Relaxed structures from a DFT study of an adatom of Ni on free-standing monolayer 2H-MoSe2

They can include metastable forms and reference structures, such as a clean host or a free molecule. Learned potentials proposed many of the starting structures, and made any amorphous part.

A slab (Mo36NiSe72, charge -2, net moment 2 μB), relaxed in r2SCAN+rVV10:
109
Lattice="19.822 0 0 -9.911 17.1663 0 0 0 19" pbc="T T F"
Se 6.603 1.903 7.734
Se 9.916 1.903 7.734
Se -1.652 4.832 7.749
Se 4.942 4.76 7.743
Se 8.259 4.767 7.727
Se 11.577 4.76 7.743
Se 3.298 7.627 7.734
Se 6.606 7.63 7.727
Se 9.912 7.63 7.727
Se 13.221 7.627 7.734
Se -4.95 10.493 7.726
Se -1.652 10.496 7.725
Se 1.647 10.493 7.725
Se 4.955 10.496 7.734
Se 8.259 10.507 7.743
Se 11.564 10.496 7.734
Se -3.299 13.349 7.725
Se -0.005 13.349 7.725
Se -8.203 16.18 7.749
Se -1.652 16.206 7.726
Se 4.9 16.18 7.748
Se 3.283 1.891 7.79
Se 13.235 1.891 7.79
Se 1.628 4.758 7.79
Se 14.891 4.758 7.79
Se -3.303 7.642 7.752
Se 0 7.642 7.752
Se -6.596 13.345 7.752
Se 3.292 13.345 7.752
Se 6.604 13.377 7.79
Se 9.915 13.377 7.79
Se -4.944 16.206 7.752
Se 1.641 16.206 7.752
Se -0.041 1.884 7.97
Se 16.559 1.884 7.97
Se 8.259 16.26 7.97
Mo 4.97 2.856 9.405
Mo 8.259 2.859 9.384
Mo 11.549 2.856 9.405
Mo 3.307 5.736 9.405
Mo 6.606 5.721 9.383
Mo 9.913 5.721 9.383
Mo 13.212 5.736 9.405
Mo -3.279 5.775 9.443
Mo -0.024 5.775 9.443
Mo -4.959 8.604 9.392
Mo -1.652 8.615 9.399
Mo 1.656 8.604 9.392
Mo 4.954 8.584 9.384
Mo 8.259 8.585 9.383
Mo 11.565 8.584 9.384
Mo -6.591 11.431 9.392
Mo -3.298 11.447 9.384
Mo -0.005 11.447 9.384
Mo 3.288 11.431 9.392
Mo 6.597 11.434 9.405
Mo 9.922 11.434 9.405
Mo -8.201 14.3 9.443
Mo -4.927 14.289 9.399
Mo -1.652 14.299 9.384
Mo 1.624 14.289 9.399
Mo 4.898 14.3 9.443
Mo -6.573 17.119 9.443
Mo 3.27 17.119 9.443
Mo -3.284 17.159 9.392
Mo -0.019 17.159 9.392
Mo 1.692 2.884 9.472
Mo 14.827 2.884 9.472
Mo 8.259 14.259 9.472
Mo -1.652 3.138 9.564
Mo -9.67 17.027 9.564
Mo 6.367 17.027 9.564
Ni 18.17 0.953 10.446
Se 6.624 1.904 11.048
Se 9.894 1.904 11.048
Se 4.965 4.774 11.05
Se 8.259 4.769 11.036
Se 11.554 4.774 11.05
Se 3.309 7.646 11.048
Se 6.609 7.629 11.036
Se 9.91 7.629 11.036
Se 13.209 7.646 11.048
Se -4.945 10.496 11.049
Se 1.642 10.496 11.049
Se 4.944 10.477 11.048
Se 8.259 10.48 11.05
Se 11.575 10.477 11.048
Se -1.652 16.2 11.049
Se 3.357 1.897 11.087
Se 13.162 1.897 11.087
Se 1.669 4.82 11.087
Se 14.849 4.82 11.087
Se -3.313 7.694 11.067
Se 0.01 7.694 11.067
Se -1.652 10.511 11.051
Se -6.556 13.311 11.067
Se -3.285 13.341 11.051
Se -0.018 13.341 11.051
Se 3.253 13.311 11.067
Se 6.572 13.311 11.087
Se 9.947 13.311 11.087
Se -4.895 16.189 11.067
Se 1.591 16.189 11.067
Se -1.652 4.962 11.21
Se -8.091 16.115 11.21
Se 4.788 16.115 11.21
Se 0.149 1.993 11.275
Se 16.37 1.993 11.275
Se 8.259 16.041 11.275

A slab (Mo36NiSe72, charge +2, net moment 2 μB), relaxed in HSE06:
109
Lattice="19.6876 0 0 -9.8438 17.05 0 0 0 19" pbc="T T F"
Se 0.003 1.878 7.205
Se 3.277 1.888 7.189
Se 6.562 1.895 7.177
Se 9.843 1.891 7.174
Se 13.121 1.889 7.187
Se 16.405 1.884 7.202
Se -1.643 4.725 7.183
Se 1.642 4.733 7.18
Se 4.922 4.732 7.178
Se 8.199 4.735 7.175
Se 11.484 4.737 7.173
Se 14.766 4.731 7.174
Se -3.28 7.579 7.173
Se 0.004 7.576 7.175
Se 3.282 7.58 7.181
Se 6.565 7.581 7.187
Se 9.839 7.577 7.187
Se 13.12 7.578 7.174
Se -4.929 10.422 7.183
Se -1.641 10.422 7.175
Se 1.653 10.428 7.186
Se 4.938 10.424 7.21
Se 8.198 10.42 7.213
Se 11.474 10.424 7.2
Se -6.575 13.269 7.203
Se -3.283 13.265 7.179
Se 0.004 13.26 7.179
Se 3.293 13.271 7.21
Se -8.207 16.102 7.219
Se -4.928 16.103 7.191
Se -1.645 16.103 7.177
Se 1.643 16.105 7.187
Se 4.922 16.098 7.211
Se 6.582 13.273 7.268
Se 9.829 13.267 7.265
Se 8.2 16.084 7.265
Mo 6.562 0.004 8.833
Mo 9.839 0 8.831
Mo -1.637 2.839 8.849
Mo 1.643 2.846 8.843
Mo 4.921 2.838 8.833
Mo 8.206 2.841 8.827
Mo 11.477 2.845 8.829
Mo 14.758 2.847 8.838
Mo -0.002 5.681 8.83
Mo 3.284 5.683 8.831
Mo 6.561 5.682 8.832
Mo 9.841 5.675 8.829
Mo 13.128 5.683 8.826
Mo 16.402 5.685 8.828
Mo -1.637 8.525 8.825
Mo 1.64 8.529 8.832
Mo 4.921 8.514 8.843
Mo 11.487 8.519 8.838
Mo 14.763 8.52 8.827
Mo -6.563 11.368 8.848
Mo -3.281 11.37 8.829
Mo 0.001 11.365 8.831
Mo -4.918 14.206 8.842
Mo -1.638 14.208 8.83
Mo 1.63 14.214 8.842
Mo 0.015 0.005 8.886
Mo 3.287 0.003 8.857
Mo 13.121 0.001 8.852
Mo 16.377 0.008 8.878
Mo 8.202 8.518 8.853
Mo 6.573 11.348 8.886
Mo 9.838 11.336 8.878
Mo 3.287 11.368 8.854
Mo -8.187 14.22 8.884
Mo 4.909 14.229 8.885
Mo 8.208 14.21 8.932
Se 0.014 1.924 10.51
Se 3.289 1.907 10.498
Se 6.568 1.898 10.484
Se 9.84 1.895 10.483
Se 13.11 1.908 10.49
Se 16.389 1.927 10.504
Se -1.645 4.746 10.486
Se 1.643 4.747 10.486
Se 4.922 4.733 10.484
Se 8.201 4.731 10.483
Se 11.486 4.738 10.48
Se 14.763 4.744 10.484
Se -3.279 7.58 10.478
Se -0.002 7.577 10.481
Se 3.272 7.571 10.487
Se 6.558 7.562 10.496
Se 9.851 7.558 10.49
Se 13.13 7.569 10.483
Se -4.913 10.411 10.485
Se -1.643 10.417 10.48
Se 1.634 10.417 10.491
Se 4.907 10.389 10.509
Se 8.205 10.383 10.53
Se 11.505 10.39 10.505
Se -6.53 13.255 10.51
Se -3.271 13.259 10.486
Se -0.009 13.256 10.488
Se 3.247 13.263 10.508
Se -8.178 16.117 10.53
Se -4.906 16.102 10.496
Se -1.644 16.102 10.483
Se 1.623 16.109 10.494
Se 4.892 16.122 10.53
Se 6.489 13.222 10.564
Se 9.927 13.199 10.555
Se 8.188 16.202 10.558
Ni 8.238 14.219 11.827

A slab (Mo36NiSe72, charge +1, net moment 1 μB), relaxed in HSE06:
109
Lattice="19.6876 0 0 -9.8438 17.05 0 0 0 19" pbc="T T F"
Se 3.281 1.897 7.23
Se 6.561 1.899 7.204
Se 9.844 1.899 7.193
Se 13.127 1.899 7.204
Se 16.407 1.898 7.23
Se -1.642 4.722 7.227
Se 1.643 4.722 7.226
Se 4.923 4.735 7.207
Se 8.204 4.739 7.195
Se 11.484 4.739 7.195
Se 14.765 4.735 7.207
Se -3.282 7.575 7.2
Se 0 7.565 7.207
Se 3.282 7.575 7.2
Se 6.565 7.579 7.198
Se 9.844 7.581 7.197
Se 13.123 7.579 7.198
Se -4.925 10.42 7.199
Se -1.642 10.416 7.197
Se 1.642 10.416 7.196
Se 4.925 10.42 7.199
Se 8.208 10.424 7.21
Se 11.48 10.424 7.21
Se -6.573 13.265 7.223
Se -3.288 13.264 7.203
Se 0 13.261 7.194
Se 3.289 13.264 7.202
Se 6.574 13.265 7.223
Se 9.844 13.267 7.237
Se -4.927 16.11 7.218
Se -1.641 16.105 7.194
Se 1.641 16.105 7.194
Se 4.927 16.11 7.218
Se 0 1.874 7.285
Se -8.216 16.112 7.281
Se 8.216 16.112 7.281
Mo 9.844 0.002 8.844
Mo 8.207 2.846 8.848
Mo 11.481 2.846 8.848
Mo 9.844 5.686 8.847
Mo -4.923 8.525 8.849
Mo 4.923 8.525 8.849
Mo -3.281 11.365 8.849
Mo 0 11.366 8.845
Mo 3.282 11.365 8.849
Mo -1.639 14.21 8.846
Mo 1.64 14.21 8.846
Mo 3.305 0.018 8.892
Mo 6.573 0.003 8.855
Mo 13.115 0.003 8.855
Mo 16.383 0.018 8.892
Mo 1.666 2.843 8.9
Mo 4.93 2.847 8.869
Mo 14.758 2.847 8.869
Mo 18.022 2.843 8.9
Mo 0 5.678 8.871
Mo 3.288 5.688 8.86
Mo 6.567 5.686 8.85
Mo 13.121 5.686 8.85
Mo 16.4 5.689 8.86
Mo -1.642 8.523 8.851
Mo 1.642 8.523 8.85
Mo 8.205 8.524 8.852
Mo 11.483 8.524 8.852
Mo -6.56 11.36 8.86
Mo 6.56 11.36 8.86
Mo 9.844 11.364 8.874
Mo -4.922 14.21 8.865
Mo 4.922 14.21 8.865
Mo 8.204 14.19 8.9
Mo 11.484 14.19 8.901
Mo 9.844 17.046 8.945
Se 3.316 1.909 10.542
Se 6.582 1.898 10.507
Se 9.844 1.896 10.497
Se 13.106 1.898 10.507
Se 16.372 1.909 10.542
Se 4.936 4.749 10.51
Se 8.208 4.739 10.499
Se 11.48 4.739 10.499
Se 14.752 4.749 10.51
Se -1.658 4.764 10.525
Se 1.659 4.764 10.524
Se -3.285 7.587 10.505
Se 0 7.586 10.507
Se 3.285 7.587 10.504
Se 6.564 7.578 10.501
Se 9.844 7.574 10.502
Se 13.124 7.578 10.501
Se -4.914 10.412 10.504
Se -1.638 10.42 10.498
Se 1.639 10.42 10.498
Se 4.915 10.412 10.504
Se 8.197 10.406 10.512
Se 11.491 10.406 10.513
Se -6.539 13.234 10.524
Se 6.54 13.233 10.524
Se 9.844 13.236 10.545
Se -3.271 13.257 10.503
Se 0 13.26 10.496
Se 3.271 13.257 10.503
Se -4.883 16.102 10.519
Se -1.629 16.102 10.499
Se 1.63 16.102 10.499
Se 4.883 16.102 10.519
Se 0 1.985 10.578
Se -8.104 16.062 10.569
Se 8.104 16.061 10.57
Ni 9.844 17.015 11.807

A slab (Mo36NiSe72, net moment 2 μB), relaxed in HSE06:
109
Lattice="19.6876 0 0 -9.8438 17.05 0 0 0 19" pbc="T T F"
Se 0.002 1.889 7.185
Se 3.282 1.893 7.173
Se 6.564 1.893 7.165
Se 9.847 1.893 7.167
Se 13.128 1.89 7.179
Se 16.406 1.884 7.191
Se -1.642 4.731 7.173
Se 1.639 4.737 7.165
Se 4.923 4.736 7.164
Se 8.205 4.735 7.165
Se 11.486 4.734 7.168
Se 14.766 4.735 7.17
Se -3.284 7.579 7.168
Se -0.002 7.579 7.166
Se 3.28 7.578 7.166
Se 6.564 7.577 7.173
Se 9.844 7.578 7.176
Se 13.124 7.58 7.17
Se -4.932 10.425 7.178
Se -1.643 10.421 7.168
Se 1.645 10.423 7.174
Se 4.927 10.421 7.185
Se 8.205 10.414 7.191
Se 11.471 10.427 7.193
Se -6.575 13.269 7.194
Se -3.284 13.261 7.17
Se 0.001 13.261 7.17
Se 3.29 13.267 7.191
Se 6.576 13.267 7.237
Se 9.825 13.272 7.242
Se -8.198 16.104 7.192
Se -4.922 16.103 7.176
Se -1.638 16.102 7.168
Se 1.646 16.103 7.179
Se 4.925 16.101 7.2
Se 8.205 16.089 7.237
Mo 3.29 0.005 8.834
Mo 6.567 0.002 8.818
Mo 9.843 0.001 8.82
Mo 13.122 0.002 8.839
Mo -1.64 2.844 8.834
Mo 4.926 2.844 8.816
Mo 8.205 2.841 8.814
Mo 11.483 2.842 8.82
Mo 14.763 2.849 8.828
Mo 1.645 2.851 8.823
Mo -3.282 5.686 8.82
Mo 0 5.686 8.817
Mo 3.281 5.683 8.814
Mo 6.563 5.678 8.816
Mo 9.844 5.678 8.818
Mo 13.125 5.684 8.819
Mo -4.923 8.525 8.821
Mo -1.642 8.526 8.816
Mo 1.639 8.524 8.817
Mo 4.916 8.516 8.823
Mo 8.203 8.515 8.833
Mo 11.487 8.518 8.828
Mo -3.282 11.367 8.821
Mo -0.002 11.366 8.82
Mo 3.28 11.365 8.835
Mo 13.122 11.369 8.839
Mo -4.915 14.209 8.828
Mo -1.641 14.208 8.819
Mo 1.633 14.207 8.828
Mo 0.038 0.012 8.851
Mo 16.381 0.009 8.861
Mo 6.571 11.328 8.851
Mo 9.824 11.335 8.859
Mo -8.185 14.241 8.859
Mo 4.902 14.226 8.861
Mo 8.196 14.212 8.902
Se 0.014 1.92 10.485
Se 3.291 1.908 10.473
Se 6.566 1.897 10.466
Se 9.841 1.896 10.468
Se 13.118 1.905 10.478
Se 16.397 1.92 10.489
Se -1.64 4.746 10.473
Se 1.643 4.745 10.469
Se 4.922 4.736 10.465
Se 8.203 4.732 10.466
Se 11.485 4.735 10.469
Se 14.764 4.745 10.473
Se -3.28 7.58 10.469
Se -0.002 7.579 10.467
Se 3.275 7.571 10.469
Se 6.556 7.562 10.473
Se 9.848 7.563 10.475
Se 13.129 7.573 10.473
Se -4.917 10.416 10.476
Se -1.642 10.418 10.469
Se 1.632 10.414 10.473
Se 4.907 10.394 10.485
Se 8.198 10.38 10.51
Se 11.493 10.398 10.488
Se 6.493 13.207 10.544
Se -6.54 13.264 10.489
Se -3.275 13.26 10.473
Se -0.009 13.258 10.473
Se 3.254 13.256 10.489
Se -8.172 16.127 10.51
Se -4.907 16.107 10.476
Se -1.64 16.103 10.469
Se 1.628 16.104 10.478
Se 4.899 16.116 10.512
Se 8.215 16.191 10.544
Se 9.909 13.223 10.555
Ni 8.174 14.226 11.836

A slab (Mo36NiSe72, charge +1, net moment 1 μB), relaxed in rev-vdW-DF2:
109
Lattice="19.8217 0 0 -9.9108 17.1661 0 0 0 19" pbc="T T F"
Se 0.001 1.898 7.316
Se 3.305 1.904 7.3
Se 6.61 1.908 7.289
Se 9.913 1.906 7.291
Se 13.216 1.9 7.304
Se 16.518 1.896 7.318
Se -1.654 4.76 7.298
Se 1.651 4.768 7.29
Se 4.958 4.767 7.29
Se 8.26 4.766 7.289
Se 11.562 4.767 7.292
Se 14.866 4.765 7.294
Se -3.308 7.631 7.293
Se -0.001 7.63 7.291
Se 3.303 7.63 7.29
Se 6.611 7.629 7.3
Se 9.907 7.629 7.301
Se 13.21 7.631 7.295
Se -4.965 10.496 7.301
Se -1.655 10.493 7.293
Se 1.657 10.496 7.298
Se 4.964 10.494 7.316
Se 8.26 10.488 7.321
Se 11.547 10.5 7.323
Se -6.623 13.36 7.323
Se -3.307 13.354 7.294
Se 0.002 13.354 7.294
Se 3.313 13.357 7.317
Se -8.257 16.213 7.322
Se -4.957 16.216 7.301
Se -1.651 16.214 7.293
Se 1.658 16.215 7.304
Se 4.962 16.209 7.332
Se 6.625 13.362 7.373
Se 9.89 13.363 7.376
Se 8.258 16.191 7.374
Mo 0.028 0.001 9.01
Mo 3.309 0.003 8.987
Mo 6.611 0.005 8.968
Mo 9.909 0.003 8.969
Mo 13.212 0.001 8.99
Mo 16.503 0.007 9.017
Mo -1.652 2.862 8.984
Mo 1.66 2.871 8.973
Mo 4.961 2.86 8.966
Mo 8.261 2.86 8.964
Mo 11.56 2.861 8.969
Mo 14.86 2.867 8.977
Mo -3.306 5.723 8.967
Mo 0 5.722 8.966
Mo 3.304 5.722 8.963
Mo 6.61 5.717 8.966
Mo 9.909 5.716 8.967
Mo 13.214 5.721 8.966
Mo -1.654 8.584 8.964
Mo 1.651 8.583 8.965
Mo 4.952 8.57 8.973
Mo 8.259 8.576 8.986
Mo 11.561 8.574 8.977
Mo 14.863 8.584 8.968
Mo -6.609 11.444 8.987
Mo -3.307 11.447 8.969
Mo -0.002 11.446 8.967
Mo 3.302 11.443 8.983
Mo 6.619 11.419 9.009
Mo 9.889 11.426 9.016
Mo -8.255 14.333 9.016
Mo -4.947 14.311 8.977
Mo -1.651 14.306 8.966
Mo 1.644 14.308 8.977
Mo 4.942 14.314 9.016
Mo 8.258 14.305 9.053
Se 3.314 1.921 10.648
Se 6.612 1.911 10.641
Se 9.908 1.909 10.642
Se -1.652 4.779 10.645
Se 1.655 4.779 10.642
Se 4.956 4.768 10.637
Se 8.258 4.762 10.641
Se 11.562 4.768 10.64
Se 14.863 4.777 10.644
Se -3.304 7.631 10.639
Se -0.002 7.631 10.637
Se 3.296 7.621 10.642
Se 6.6 7.613 10.648
Se 13.218 7.622 10.644
Se -4.949 10.486 10.649
Se -1.654 10.49 10.639
Se 1.643 10.485 10.645
Se -0.009 13.35 10.644
Se -3.295 13.352 10.645
Se -1.651 16.214 10.64
Se 0.019 1.938 10.659
Se 13.205 1.917 10.652
Se 16.504 1.94 10.664
Se 9.914 7.611 10.65
Se 4.938 10.46 10.658
Se 8.253 10.457 10.686
Se 11.575 10.463 10.661
Se 3.269 13.347 10.663
Se 6.503 13.278 10.739
Se -6.577 13.355 10.66
Se -8.233 16.233 10.687
Se -4.938 16.218 10.651
Se 1.638 16.215 10.652
Se 4.935 16.223 10.684
Se 8.269 16.34 10.74
Se 10.018 13.289 10.757
Ni 8.254 14.308 11.711

A slab (Mo81NiSe162, charge +1, net moment 1 μB), relaxed in r2SCAN+rVV10:
244
Lattice="29.733 0 0 -14.8665 25.7495 0 0 0 19" pbc="T T F"
Se 0.004 1.9 7.308
Se 3.309 1.905 7.291
Se 6.612 1.909 7.277
Se 9.914 1.908 7.27
Se 13.217 1.908 7.269
Se 16.52 1.908 7.273
Se 19.823 1.907 7.283
Se 23.126 1.9 7.301
Se 26.427 1.894 7.315
Se -1.652 4.758 7.29
Se 1.655 4.768 7.279
Se 4.96 4.768 7.273
Se 8.263 4.768 7.269
Se 11.566 4.768 7.267
Se 14.868 4.768 7.269
Se 18.171 4.767 7.273
Se 21.473 4.765 7.28
Se 24.776 4.763 7.286
Se -3.305 7.624 7.275
Se -0.001 7.626 7.273
Se 3.305 7.629 7.268
Se 6.61 7.629 7.266
Se 9.914 7.628 7.266
Se 13.216 7.627 7.267
Se 16.519 7.627 7.269
Se 19.821 7.627 7.271
Se 23.124 7.627 7.274
Se -4.958 10.489 7.27
Se -1.653 10.489 7.268
Se 1.652 10.49 7.266
Se 4.957 10.49 7.265
Se 8.261 10.488 7.266
Se 11.565 10.487 7.268
Se 14.867 10.487 7.27
Se 18.169 10.489 7.27
Se 21.472 10.49 7.27
Se 6.608 13.35 7.268
Se 9.913 13.348 7.272
Se 13.216 13.347 7.276
Se 16.517 13.35 7.277
Se -6.612 13.354 7.271
Se -3.307 13.353 7.268
Se -0.001 13.352 7.266
Se 3.304 13.352 7.266
Se 19.819 13.352 7.274
Se -8.268 16.218 7.279
Se -4.961 16.216 7.271
Se -1.654 16.215 7.268
Se 1.652 16.215 7.268
Se 4.958 16.215 7.272
Se 8.261 16.21 7.278
Se 11.567 16.209 7.291
Se 14.863 16.211 7.295
Se 18.164 16.216 7.286
Se -9.927 19.083 7.297
Se -6.616 19.078 7.279
Se -3.308 19.076 7.271
Se 0 19.076 7.269
Se 3.307 19.077 7.275
Se 6.616 19.079 7.289
Se 9.92 19.074 7.307
Se 13.217 19.07 7.317
Se 16.5 19.082 7.319
Se -11.579 21.947 7.319
Se -8.265 21.939 7.286
Se -4.958 21.937 7.274
Se -1.652 21.937 7.27
Se 1.653 21.937 7.273
Se 4.959 21.939 7.285
Se 8.269 21.943 7.314
Se -13.21 24.795 7.318
Se -9.911 24.8 7.295
Se -6.606 24.798 7.277
Se -3.302 24.797 7.27
Se 0.002 24.798 7.271
Se 3.307 24.798 7.28
Se 6.614 24.799 7.3
Se 9.918 24.792 7.331
Se 11.577 21.941 7.371
Se 14.846 21.947 7.379
Se 13.216 24.78 7.372
Mo 6.615 0.006 8.94
Mo 9.915 0.003 8.93
Mo 13.216 0.002 8.927
Mo 16.517 0.002 8.932
Mo 19.818 0.003 8.945
Mo 1.663 2.871 8.948
Mo 4.965 2.866 8.937
Mo 8.265 2.864 8.929
Mo 11.566 2.862 8.926
Mo 14.867 2.862 8.928
Mo 18.168 2.862 8.934
Mo 21.469 2.863 8.945
Mo -3.305 5.722 8.94
Mo 0.003 5.723 8.937
Mo 3.309 5.726 8.93
Mo 6.612 5.724 8.927
Mo 9.914 5.722 8.925
Mo 13.216 5.721 8.925
Mo 16.518 5.722 8.928
Mo 19.82 5.723 8.932
Mo 23.122 5.724 8.937
Mo -4.957 8.583 8.929
Mo -1.652 8.583 8.928
Mo 1.653 8.584 8.926
Mo 4.958 8.584 8.924
Mo 8.262 8.582 8.924
Mo 11.564 8.58 8.925
Mo 14.867 8.58 8.926
Mo 18.169 8.581 8.927
Mo 21.472 8.583 8.929
Mo -6.609 11.444 8.927
Mo -3.305 11.444 8.925
Mo 0 11.444 8.923
Mo 3.304 11.444 8.923
Mo 6.608 11.442 8.924
Mo 9.912 11.439 8.926
Mo 13.215 11.438 8.929
Mo 16.518 11.439 8.93
Mo 19.82 11.443 8.928
Mo -8.262 14.306 8.931
Mo -4.958 14.306 8.926
Mo -1.653 14.306 8.924
Mo 1.652 14.305 8.923
Mo 4.956 14.304 8.925
Mo 8.259 14.299 8.93
Mo 11.563 14.294 8.937
Mo 14.865 14.295 8.94
Mo 18.169 14.302 8.936
Mo -6.611 17.169 8.933
Mo -3.306 17.168 8.926
Mo -0.001 17.167 8.925
Mo 3.304 17.166 8.928
Mo 6.608 17.163 8.936
Mo 9.908 17.151 8.947
Mo 19.817 17.167 8.944
Mo -8.263 20.032 8.944
Mo -4.958 20.03 8.931
Mo -1.653 20.029 8.926
Mo 1.651 20.029 8.929
Mo 4.955 20.028 8.939
Mo -6.605 22.892 8.936
Mo -3.303 22.891 8.928
Mo -0.001 22.89 8.928
Mo 3.3 22.89 8.936
Mo 0.033 0.01 8.989
Mo 3.314 0.008 8.964
Mo 23.122 0.002 8.973
Mo 26.414 0.008 9.001
Mo -1.65 2.861 8.962
Mo 24.771 2.868 8.956
Mo 13.213 17.154 8.964
Mo 16.516 17.156 8.956
Mo 8.26 20.025 8.961
Mo 11.57 19.994 8.988
Mo 14.844 20.005 8.999
Mo 18.161 20.032 8.969
Mo -13.206 22.919 8.999
Mo -9.903 22.895 8.956
Mo 6.598 22.891 8.956
Mo 9.896 22.898 9
Mo 13.209 22.892 9.034
Se 0.023 1.945 10.621
Se 3.323 1.928 10.606
Se 6.62 1.916 10.593
Se 9.918 1.911 10.586
Se 13.215 1.909 10.585
Se 16.513 1.91 10.589
Se 19.812 1.913 10.6
Se 23.112 1.923 10.615
Se 26.416 1.944 10.627
Se -1.649 4.783 10.602
Se 1.662 4.786 10.596
Se 4.964 4.778 10.589
Se 8.265 4.773 10.585
Se 11.565 4.769 10.583
Se 14.865 4.769 10.585
Se 18.166 4.772 10.589
Se 21.467 4.777 10.595
Se 24.771 4.785 10.602
Se -3.304 7.637 10.589
Se 0.002 7.637 10.587
Se 3.308 7.636 10.584
Se 6.611 7.632 10.582
Se 9.913 7.628 10.582
Se 13.215 7.627 10.583
Se 16.517 7.628 10.585
Se 19.82 7.632 10.587
Se 23.123 7.636 10.589
Se -4.956 10.493 10.584
Se -1.652 10.493 10.582
Se 1.653 10.493 10.581
Se 4.956 10.49 10.581
Se 8.259 10.486 10.582
Se 11.562 10.483 10.584
Se 14.867 10.483 10.586
Se 18.17 10.486 10.586
Se 21.473 10.491 10.585
Se 6.604 13.345 10.584
Se 9.907 13.34 10.588
Se 13.213 13.336 10.593
Se 16.52 13.34 10.593
Se 19.823 13.346 10.589
Se -6.607 13.351 10.585
Se -3.304 13.352 10.582
Se -0.001 13.352 10.58
Se 3.302 13.35 10.581
Se -8.257 16.21 10.593
Se -4.955 16.212 10.585
Se -1.653 16.213 10.582
Se 1.649 16.211 10.582
Se 4.951 16.207 10.586
Se 8.249 16.195 10.595
Se 11.554 16.186 10.606
Se 14.869 16.187 10.61
Se 18.176 16.198 10.603
Se 9.89 19.034 10.62
Se 13.207 19.031 10.648
Se 16.529 19.042 10.627
Se -9.905 19.07 10.608
Se -6.604 19.074 10.593
Se -3.303 19.074 10.585
Se -0.002 19.073 10.584
Se 3.297 19.07 10.589
Se 6.596 19.064 10.601
Se -11.53 21.941 10.627
Se -8.244 21.937 10.603
Se -4.95 21.936 10.589
Se -1.652 21.935 10.585
Se 1.645 21.934 10.588
Se 4.938 21.932 10.601
Se 8.22 21.928 10.626
Se -13.181 24.823 10.649
Se -9.887 24.806 10.61
Se -6.596 24.8 10.593
Se -3.3 24.798 10.586
Se -0.003 24.797 10.587
Se 3.293 24.797 10.595
Se 6.587 24.799 10.615
Se 11.464 21.852 10.693
Se 14.958 21.882 10.712
Se 9.889 24.808 10.651
Se 13.237 24.922 10.694
Ni 13.186 22.904 11.735

A slab (Mo36NiSe72), relaxed in rev-vdW-DF2:
109
Lattice="19.8217 0 0 -9.9108 17.1661 0 0 0 19" pbc="T T F"
Se 3.299 1.904 7.346
Se 6.602 1.908 7.324
Se 9.912 1.909 7.315
Se 13.221 1.909 7.324
Se 16.523 1.905 7.346
Se -1.651 4.761 7.333
Se 1.651 4.76 7.333
Se 4.954 4.762 7.324
Se 8.259 4.767 7.315
Se 11.564 4.768 7.315
Se 14.868 4.764 7.324
Se -3.304 7.629 7.314
Se -0.001 7.624 7.319
Se 3.303 7.628 7.313
Se 6.608 7.628 7.314
Se 9.91 7.63 7.315
Se 13.213 7.629 7.315
Se -4.957 10.492 7.314
Se -1.653 10.491 7.312
Se 1.651 10.49 7.312
Se 4.955 10.491 7.313
Se 8.262 10.494 7.323
Se 11.558 10.494 7.324
Se -6.614 13.356 7.334
Se -3.309 13.355 7.32
Se 0 13.353 7.312
Se 3.309 13.355 7.319
Se 6.613 13.356 7.333
Se 9.911 13.356 7.346
Se -4.963 16.215 7.334
Se -1.653 16.213 7.314
Se 1.654 16.213 7.314
Se 4.964 16.216 7.334
Se 0 1.886 7.393
Se -8.278 16.222 7.393
Se 8.278 16.223 7.393
Mo 3.321 0.011 9.028
Mo 6.615 -0.001 8.995
Mo 9.911 0 8.986
Mo 13.207 0 8.994
Mo 16.501 0.012 9.027
Mo 1.671 2.871 9.027
Mo 4.959 2.862 9.007
Mo 8.261 2.862 8.989
Mo 11.562 2.862 8.989
Mo 14.865 2.863 9.007
Mo 18.151 2.872 9.027
Mo -3.307 5.731 8.994
Mo 0 5.724 9.002
Mo 3.307 5.729 8.994
Mo 6.609 5.722 8.989
Mo 9.911 5.722 8.987
Mo 13.213 5.723 8.989
Mo -4.956 8.584 8.986
Mo -1.653 8.585 8.986
Mo 1.652 8.585 8.986
Mo 4.955 8.583 8.985
Mo 8.258 8.581 8.989
Mo 11.561 8.581 8.989
Mo -6.604 11.437 8.995
Mo -3.303 11.443 8.987
Mo 0 11.445 8.984
Mo 3.302 11.443 8.986
Mo 6.602 11.437 8.994
Mo 9.91 11.44 9.007
Mo -4.954 14.303 9.003
Mo -1.65 14.305 8.987
Mo 1.65 14.306 8.987
Mo 4.953 14.304 9.002
Mo 8.259 14.283 9.027
Mo 11.562 14.283 9.028
Mo 0 0 9.075
Se 3.32 1.916 10.698
Se 6.619 1.908 10.669
Se 9.912 1.907 10.66
Se 13.205 1.908 10.668
Se 16.503 1.917 10.698
Se -1.665 4.798 10.679
Se 1.664 4.797 10.679
Se 4.961 4.777 10.668
Se 8.261 4.769 10.66
Se 11.561 4.77 10.661
Se 14.86 4.779 10.668
Se -3.306 7.639 10.662
Se 0 7.64 10.663
Se 3.305 7.638 10.662
Se 6.606 7.629 10.66
Se 9.91 7.626 10.661
Se 13.214 7.63 10.66
Se -4.95 10.485 10.662
Se -1.65 10.492 10.658
Se 1.649 10.492 10.658
Se 4.948 10.484 10.661
Se 8.253 10.48 10.668
Se 11.566 10.48 10.669
Se -6.589 13.326 10.68
Se -3.295 13.347 10.664
Se 0.001 13.35 10.659
Se 3.295 13.347 10.664
Se 6.589 13.326 10.679
Se 9.91 13.332 10.698
Se -4.925 16.209 10.68
Se -1.643 16.21 10.662
Se 1.644 16.21 10.662
Se 4.925 16.209 10.679
Se -0.001 2.03 10.764
Se -8.155 16.151 10.764
Se 8.154 16.15 10.764
Ni -0.002 0.001 11.688
